Relaxed point defects in TaCo (Pm-3m)

Each is one defect in a periodic cell, named by the atoms that it adds and removes. Nearby atoms may have rearranged, and its site needn't be the most stable one. Unless it was free, the lattice is the bulk crystal's, which may come from another functional.

One interstitial H atom (Co16HTa16, net moment 30.2 μB), relaxed in r2SCAN with the lattice free:
33
Lattice="6.1422 6.1743 0 6.1422 0 6.1422 6.1422 0 -6.1422" pbc="T T T"
Co 7.71 1.667 -4.612
Co 10.791 4.629 -4.612
Ta 3.099 0 -3.081
Ta 6.158 0 -3.061
Ta 6.166 3.103 -3.069
Ta 9.253 3.103 -3.069
Co 7.71 1.546 -1.551
Co 13.852 4.629 -1.551
Co 4.639 1.536 -1.541
Co 10.781 1.536 -1.541
Co 7.71 4.629 -1.531
Co 10.781 4.639 -1.541
Ta 3.119 0 -0.021
Ta 6.178 0 -0.001
Ta 9.241 0 -0.001
Ta 3.111 3.103 -0.013
Ta 6.166 3.072 -0.013
Ta 9.253 3.072 -0.013
Ta 12.309 3.103 -0.013
H 1.567 0 1.53
Co 4.628 1.546 1.53
Co 7.71 1.54 1.53
Co 10.791 1.546 1.53
Co 7.71 4.508 1.53
Co 10.77 4.629 1.53
Co 13.852 4.635 1.53
Ta 3.119 0 3.081
Ta 6.178 0 3.061
Ta 6.166 3.072 3.073
Ta 9.253 3.072 3.073
Co 7.71 1.546 4.611
Co 10.781 4.639 4.601
Ta 6.158 0 6.121
